Relaxed structures: Cmcm NiB(010) on P63/mmc AuSn(10-11)

10 cells of NiB(010) on 3 of AuSn(10-11), with [10-3] along [1-10-1]; the film is strained by +2.2% and −0.5% in the plane and −0.4% along its normal. The learned potential PET-MAD placed the film on the substrate, for up to three pairs of terminations. DFT then relaxed up to 6 Å on each side of the interface, with the rest of the substrate held and the rest of the film rigid, and the same atoms of each slab alone.

The interface (24 Au, 60 B, 60 Ni and 24 Sn atoms), relaxed in r2SCAN+rVV10:
168
Lattice="-6.5014 -6.7296 0 6.5014 -6.7296 0 0 0 35.84" pbc="T T F"
Sn -4.331 -5.435 7.118
Sn 0.004 -5.435 7.118
Sn 4.338 -5.435 7.118
Au 0.009 -10.283 7.426
Au -2.158 -3.554 7.426
Au 2.176 -3.554 7.426
Sn -2.158 -8.651 7.496
Sn 2.177 -8.651 7.496
Sn 0.009 -1.921 7.496
Au 0.001 -12.888 8.843
Au -2.167 -6.159 8.843
Au 2.168 -6.159 8.843
Sn 0.002 -10.399 10.224
Sn -2.165 -3.669 10.224
Sn 2.17 -3.669 10.224
Au -2.166 -8.562 10.407
Au 2.168 -8.562 10.407
Au 0.001 -1.832 10.407
Sn -4.332 -6.694 10.617
Sn 0.002 -6.694 10.617
Sn 4.337 -6.694 10.617
Au -2.167 -10.917 11.992
Au 2.167 -10.917 11.992
Au 0 -4.187 11.992
Au 4.114 -6.808 13.323
Sn -0.089 -1.725 13.321
Au 0.007 -6.727 13.398
Au -4.396 -6.591 13.505
Sn 2.153 -4.742 13.544
Sn 2.036 -8.651 13.63
Sn -2.141 -8.536 13.584
Sn -0.046 -11.43 13.821
Sn -2.161 -4.796 13.838
Au -4.547 -8.7 15.239
Au -2.079 -2.325 15.304
Au -0.035 -9.312 15.661
Sn 4.669 -6.058 15.92
Sn 0.286 -6.479 16.118
Au 2.277 -4.554 16.2
Au -2.15 -4.987 16.708
Sn 0.064 -3.229 17.019
Sn 2.32 -9.695 17.202
Sn -4.218 -6.761 17.245
Sn -2.315 -10.085 17.569
Au 0.076 -11.696 17.758
Au 2.489 -6.705 17.842
Au 5.175 -7.804 17.88
Au -1.391 -7.582 17.854
Ni 2.013 -11.035 19.528
Ni -3.367 -8.333 19.509
Ni -5.719 -7.085 19.499
Ni 4.536 -5.664 19.541
Ni -1.971 -5.556 19.494
Ni 1.901 -4.284 19.487
Ni -0.57 -3.107 19.516
Ni -0.611 -9.746 19.587
Ni 3.173 -8.537 19.554
Ni 0.606 -7.067 19.607
B 0.005 -5.036 20.042
B 0.026 -11.768 20.061
B -2.624 -10.399 20.058
B 1.283 -9.077 20.108
B -1.329 -7.714 20.082
B 5.215 -7.743 20.068
B -3.883 -6.358 20.056
B 2.578 -6.394 20.058
B -2.576 -3.683 20.059
B 1.306 -2.344 20.051
B 0.663 -10.439 21.05
B -1.98 -9.065 21.016
B -0.688 -6.356 21.017
B 5.875 -6.393 20.983
B -3.243 -5.033 21.036
B 3.219 -5.026 20.989
B 0.673 -3.695 21.046
B -1.929 -2.345 21.015
B -4.556 -7.713 21.064
B 1.941 -7.721 21.054
Ni -1.312 -11.104 21.635
Ni -2.611 -7.053 21.628
Ni 3.895 -7.061 21.611
Ni -5.194 -5.716 21.629
Ni 1.285 -5.69 21.626
Ni -1.296 -4.356 21.638
Ni 2.597 -3.012 21.642
Ni 0.019 -1.683 21.621
Ni 2.608 -9.758 21.655
Ni -0.009 -8.406 21.657
Ni 0.648 -10.429 23.119
Ni -1.957 -9.075 23.117
Ni -4.551 -7.727 23.126
Ni 1.948 -7.725 23.119
Ni -0.659 -6.377 23.114
Ni 5.852 -6.386 23.105
Ni -3.247 -5.042 23.121
Ni 3.243 -5.047 23.107
Ni 0.649 -3.694 23.124
Ni -1.94 -2.337 23.116
B -1.306 -11.096 23.686
B 2.6 -9.748 23.696
B -0.005 -8.403 23.695
B -2.603 -7.057 23.695
B 3.901 -7.055 23.683
B -5.207 -5.709 23.694
B 1.296 -5.711 23.691
B -1.304 -4.362 23.694
B 2.601 -3.022 23.695
B -0.003 -1.671 23.692
B 1.949 -11.095 24.686
B -0.651 -9.749 24.686
B -3.252 -8.403 24.686
B 3.25 -8.403 24.686
B -5.852 -7.057 24.686
B 0.649 -7.057 24.686
B -1.951 -5.711 24.686
B 4.55 -5.711 24.686
B 1.949 -4.365 24.686
B -0.651 -3.019 24.686
Ni -0.006 -11.768 25.246
Ni -2.607 -10.422 25.246
Ni 1.294 -9.076 25.246
Ni -1.306 -7.73 25.246
Ni 5.195 -7.73 25.246
Ni -3.907 -6.384 25.246
Ni 2.595 -6.384 25.246
Ni -0.006 -5.038 25.246
Ni -2.607 -3.692 25.246
Ni 1.294 -2.346 25.246
Ni 1.945 -11.096 26.728
Ni -0.656 -9.75 26.728
Ni -3.257 -8.404 26.728
Ni 3.245 -8.404 26.728
Ni -5.857 -7.058 26.728
Ni 0.644 -7.058 26.728
Ni -1.956 -5.712 26.728
Ni 4.545 -5.712 26.728
Ni 1.944 -4.366 26.728
Ni -0.656 -3.02 26.728
B 0 -11.767 27.335
B -2.601 -10.421 27.335
B 1.3 -9.075 27.335
B -1.301 -7.73 27.335
B 5.201 -7.73 27.335
B -3.901 -6.384 27.335
B 2.6 -6.384 27.335
B 0 -5.038 27.335
B -2.601 -3.692 27.335
B 1.3 -2.346 27.335
B 0.649 -10.421 28.348
B -1.952 -9.075 28.348
B -4.552 -7.729 28.348
B 1.949 -7.729 28.348
B -0.651 -6.383 28.348
B 5.85 -6.383 28.348
B -3.252 -5.037 28.348
B 3.25 -5.037 28.348
B 0.649 -3.691 28.348
B -1.952 -2.345 28.348
Ni -1.3 -11.094 28.754
Ni 2.601 -9.748 28.754
Ni 0 -8.402 28.754
Ni -2.6 -7.057 28.754
Ni 3.901 -7.057 28.754
Ni -5.201 -5.711 28.754
Ni 1.301 -5.711 28.754
Ni -1.3 -4.365 28.754
Ni 2.601 -3.019 28.754
Ni 0 -1.673 28.754

The strained slab of Cmcm NiB(010) alone (60 B and 60 Ni atoms), relaxed in r2SCAN+rVV10:
120
Lattice="-6.5014 -6.7296 0 6.5014 -6.7296 0 0 0 22.4" pbc="T T F"
Ni 1.953 -11.096 6.634
Ni -0.648 -9.75 6.634
Ni -3.248 -8.404 6.634
Ni 3.253 -8.404 6.634
Ni -5.849 -7.058 6.634
Ni 0.653 -7.058 6.634
Ni -1.948 -5.712 6.634
Ni 4.553 -5.712 6.634
Ni 1.953 -4.366 6.634
Ni -0.648 -3.02 6.634
B 0.003 -11.769 7.011
B -2.598 -10.423 7.011
B 1.303 -9.077 7.011
B -1.298 -7.731 7.011
B 5.204 -7.731 7.011
B -3.898 -6.385 7.011
B 2.603 -6.385 7.011
B 0.003 -5.039 7.011
B -2.598 -3.693 7.011
B 1.303 -2.348 7.011
B 0.653 -10.423 8.028
B -1.948 -9.077 8.028
B -4.549 -7.731 8.028
B 1.953 -7.731 8.028
B -0.648 -6.385 8.028
B 5.854 -6.385 8.028
B -3.248 -5.039 8.028
B 3.253 -5.039 8.028
B 0.653 -3.693 8.028
B -1.948 -2.347 8.028
Ni -1.298 -11.096 8.65
Ni 2.603 -9.75 8.65
Ni 0.003 -8.404 8.65
Ni -2.598 -7.058 8.65
Ni 3.904 -7.058 8.65
Ni -5.198 -5.712 8.65
Ni 1.303 -5.712 8.65
Ni -1.298 -4.367 8.65
Ni 2.603 -3.021 8.65
Ni 0.003 -1.675 8.65
Ni 0.653 -10.423 10.124
Ni -1.948 -9.077 10.124
Ni -4.548 -7.731 10.124
Ni 1.953 -7.731 10.124
Ni -0.647 -6.385 10.124
Ni 5.854 -6.385 10.124
Ni -3.248 -5.039 10.124
Ni 3.254 -5.039 10.124
Ni 0.653 -3.693 10.124
Ni -1.947 -2.348 10.124
B -1.299 -11.095 10.697
B 2.602 -9.749 10.697
B 0.001 -8.403 10.697
B -2.599 -7.058 10.697
B 3.902 -7.058 10.697
B -5.2 -5.712 10.697
B 1.302 -5.712 10.697
B -1.299 -4.366 10.697
B 2.602 -3.02 10.697
B 0.001 -1.674 10.697
B 1.954 -11.096 11.695
B -0.647 -9.75 11.695
B -3.247 -8.404 11.695
B 3.254 -8.404 11.695
B -5.848 -7.058 11.695
B 0.653 -7.058 11.695
B -1.947 -5.712 11.695
B 4.554 -5.712 11.695
B 1.954 -4.366 11.695
B -0.647 -3.021 11.695
Ni -0.002 -11.768 12.255
Ni -2.602 -10.423 12.255
Ni 1.299 -9.077 12.255
Ni -1.302 -7.731 12.255
Ni 5.2 -7.731 12.255
Ni -3.902 -6.385 12.255
Ni 2.599 -6.385 12.255
Ni -0.002 -5.039 12.255
Ni -2.602 -3.693 12.255
Ni 1.299 -2.347 12.255
Ni 1.949 -11.097 13.737
Ni -0.652 -9.751 13.737
Ni -3.252 -8.405 13.737
Ni 3.249 -8.405 13.737
Ni -5.853 -7.059 13.737
Ni 0.649 -7.059 13.737
Ni -1.952 -5.713 13.737
Ni 4.55 -5.713 13.737
Ni 1.949 -4.367 13.737
Ni -0.652 -3.021 13.737
B 0.004 -11.768 14.344
B -2.597 -10.422 14.344
B 1.304 -9.076 14.344
B -1.296 -7.731 14.344
B 5.205 -7.731 14.344
B -3.897 -6.385 14.344
B 2.605 -6.385 14.344
B 0.004 -5.039 14.344
B -2.597 -3.693 14.344
B 1.304 -2.347 14.344
B 0.653 -10.422 15.357
B -1.947 -9.076 15.357
B -4.548 -7.73 15.357
B 1.954 -7.73 15.357
B -0.647 -6.384 15.357
B 5.855 -6.384 15.357
B -3.247 -5.038 15.357
B 3.254 -5.038 15.357
B 0.653 -3.692 15.357
B -1.947 -2.346 15.357
Ni -1.296 -11.095 15.763
Ni 2.605 -9.749 15.763
Ni 0.005 -8.403 15.763
Ni -2.596 -7.058 15.763
Ni 3.905 -7.058 15.763
Ni -5.197 -5.712 15.763
Ni 1.305 -5.712 15.763
Ni -1.296 -4.366 15.763
Ni 2.605 -3.02 15.763
Ni 0.005 -1.674 15.763

The interface (24 Au, 60 B, 60 Ni and 24 Sn atoms), relaxed in r2SCAN+rVV10:
168
Lattice="-6.5014 -6.7296 0 6.5014 -6.7296 0 0 0 35.84" pbc="T T F"
Au -4.337 -8.034 7.042
Au -0.002 -8.034 7.042
Au 4.332 -8.034 7.042
Sn -4.335 -5.537 7.836
Sn 0 -5.537 7.836
Sn 4.334 -5.537 7.836
Au 0 -10.588 8.151
Au -2.167 -3.858 8.151
Au 2.168 -3.858 8.151
Sn -2.168 -8.804 8.486
Sn 2.166 -8.804 8.486
Sn -0.001 -2.074 8.486
Au -0.004 -12.919 9.739
Au -2.171 -6.189 9.739
Au 2.163 -6.189 9.739
Sn 0.001 -10.412 11.067
Sn -2.166 -3.682 11.067
Sn 2.168 -3.682 11.067
Au -2.167 -8.571 11.284
Au 2.167 -8.571 11.284
Au 0 -1.841 11.284
Sn -4.335 -6.712 11.517
Sn -0.001 -6.712 11.517
Sn 4.333 -6.712 11.517
Au -2.167 -10.917 12.84
Au 2.167 -10.917 12.84
Au 0 -4.187 12.84
Sn -2.065 -8.383 14.059
Sn 2.23 -8.409 14.121
Sn -0.006 -1.635 14.1
Au -4.203 -6.508 14.332
Au 0.028 -6.504 14.422
Au 4.35 -6.536 14.376
Sn 2.179 -4.664 14.473
Sn -2.129 -4.637 14.783
Sn 0.11 -11.648 15.042
Au -4.232 -8.881 15.709
Au 0.052 -8.937 15.799
Au 4.284 -8.909 16.05
Au 2.152 -4.554 17.202
Sn 4.215 -6.418 17.287
Sn 0.217 -6.45 17.436
Sn -1.866 -9.946 17.456
Sn 0.165 -2.311 17.53
Sn 1.902 -9.686 17.726
Sn -3.465 -6.973 17.682
Au -1.962 -4.492 17.82
Au 0.399 -12.338 17.874
Ni -5.31 -7.795 19.637
Ni -1.343 -6.47 19.625
Ni -4.053 -5.047 19.607
Ni -0.204 -10.357 19.679
Ni -2.688 -9.081 19.699
Ni 3.752 -9.044 19.663
Ni 1.145 -7.75 19.665
Ni 5.01 -6.44 19.707
Ni 2.476 -5.072 19.705
Ni -0.048 -3.743 19.662
B 0.502 -12.463 20.177
B -2.092 -11.102 20.229
B 1.806 -9.757 20.208
B -0.777 -8.423 20.22
B -3.365 -7.096 20.205
B 3.112 -7.085 20.184
B 0.546 -5.761 20.208
B -2.057 -4.397 20.152
B 1.85 -3.054 20.195
B -0.762 -1.706 20.186
B 1.162 -11.123 21.132
B -2.72 -5.732 21.107
B -1.418 -3.055 21.114
B -0.113 -0.361 21.139
B -1.435 -9.765 21.216
B -4.031 -8.428 21.164
B 2.477 -8.432 21.169
B -0.125 -7.085 21.194
B 3.764 -5.736 21.175
B 1.188 -4.398 21.169
Ni -4.672 -6.409 21.738
Ni -0.773 -5.079 21.738
Ni -3.376 -3.732 21.735
Ni -0.778 -11.792 21.753
Ni 0.524 -9.099 21.776
Ni -2.07 -7.76 21.779
Ni 4.425 -7.764 21.77
Ni 1.833 -6.427 21.769
Ni 3.123 -3.708 21.783
Ni 0.526 -2.379 21.761
Ni 1.18 -11.129 23.234
Ni 2.484 -8.441 23.246
Ni -2.724 -5.736 23.231
Ni 3.781 -5.74 23.247
Ni 1.17 -4.403 23.246
Ni -1.425 -3.057 23.23
Ni -0.118 -0.353 23.239
Ni -1.423 -9.784 23.261
Ni -4.03 -8.429 23.253
Ni -0.122 -7.084 23.252
B -0.77 -11.802 23.82
B 0.531 -9.11 23.826
B -2.077 -7.757 23.825
B 4.431 -7.765 23.818
B -4.674 -6.413 23.812
B 1.829 -6.418 23.825
B -0.779 -5.068 23.814
B -3.372 -3.726 23.809
B 3.122 -3.722 23.829
B 0.521 -2.377 23.818
B -0.122 -10.454 24.812
B -2.723 -9.108 24.812
B 3.779 -9.108 24.812
B -5.323 -7.763 24.812
B 1.178 -7.763 24.812
B -1.422 -6.417 24.812
B 5.079 -6.417 24.812
B -4.023 -5.071 24.812
B 2.479 -5.071 24.812
B -0.122 -3.725 24.812
Ni 0.523 -12.473 25.372
Ni -2.077 -11.127 25.372
Ni 1.824 -9.781 25.372
Ni -0.777 -8.435 25.372
Ni -3.378 -7.089 25.372
Ni 3.124 -7.089 25.372
Ni 0.523 -5.743 25.372
Ni -2.077 -4.397 25.372
Ni 1.824 -3.051 25.372
Ni -0.777 -1.705 25.372
Ni -0.127 -10.455 26.854
Ni -2.727 -9.109 26.854
Ni 3.774 -9.109 26.854
Ni -5.328 -7.763 26.854
Ni 1.173 -7.763 26.854
Ni -1.427 -6.417 26.854
Ni 5.074 -6.417 26.854
Ni -4.028 -5.071 26.854
Ni 2.474 -5.071 26.854
Ni -0.127 -3.725 26.854
B 0.529 -12.473 27.461
B -2.072 -11.127 27.461
B 1.829 -9.781 27.461
B -0.771 -8.435 27.461
B -3.372 -7.089 27.461
B 3.129 -7.089 27.461
B 0.529 -5.743 27.461
B -2.072 -4.397 27.461
B 1.829 -3.051 27.461
B -0.771 -1.705 27.461
B 1.178 -11.126 28.474
B -1.422 -9.78 28.474
B -4.023 -8.434 28.474
B 2.478 -8.434 28.474
B -0.122 -7.088 28.474
B -2.723 -5.742 28.474
B 3.779 -5.742 28.474
B 1.178 -4.396 28.474
B -1.422 -3.05 28.474
B -0.122 -0.358 28.474
Ni -0.771 -11.8 28.88
Ni 0.529 -9.108 28.88
Ni -2.071 -7.762 28.88
Ni 4.43 -7.762 28.88
Ni -4.672 -6.416 28.88
Ni 1.83 -6.416 28.88
Ni -0.771 -5.07 28.88
Ni -3.371 -3.724 28.88
Ni 3.13 -3.724 28.88
Ni 0.529 -2.378 28.88
